Relaxed structures from a DFT study of the gas-phase ligand exchange MoI4 + AlCl3 → MoClI3 + AlCl2I

They can include metastable forms and fragments. Learned potentials proposed many of the starting structures.

A free molecule (4 I and 1 Mo atoms, triplet), relaxed in ωB97X-D3(BJ):
5
pbc="F F F"
Mo -0.001 0 -0.002
I 2.492 0.283 -0.343
I -0.416 -1.222 2.176
I -0.972 -1.34 -1.919
I -1.102 2.279 0.088

A free molecule (4 I and 1 Mo atoms, singlet), relaxed in ωB97X-D3(BJ):
5
pbc="F F F"
Mo 0.001 -0.004 -0.002
I 2.472 0.322 -0.424
I -0.362 -1.216 2.186
I -0.991 -1.361 -1.891
I -1.119 2.258 0.13

A free molecule (1 Cl, 3 I and 1 Mo atoms, triplet), relaxed in ωB97X-D3(BJ):
5
pbc="F F F"
Mo -0.058 0.084 0.064
Cl -1.151 1.607 1.248
I -1.523 -0.951 -1.728
I 1.96 1.075 -1.108
I 0.772 -1.815 1.524

A free molecule (1 Cl, 3 I and 1 Mo atoms, singlet), relaxed in ωB97X-D3(BJ):
5
pbc="F F F"
Mo 0.051 -0.09 -0.06
Cl 0.984 -1.742 -1.204
I -2.351 0.304 -0.752
I 0.013 -0.553 2.427
I 1.303 2.081 -0.411

An intermediate (1 Al, 3 Cl, 4 I and 1 Mo atoms, triplet), relaxed in ωB97X-D3(BJ):
9
pbc="F F F"
Mo 0.132 -1.065 -0.979
I 1.285 -0.705 1.384
I -2.372 -1.397 -1.049
I 0.782 -3.551 -0.914
I 1.2 -0.561 -3.229
Al -0.057 1.536 1.333
Cl -1.858 1.179 2.325
Cl -0.297 1.48 -0.833
Cl 1.186 3.085 1.962
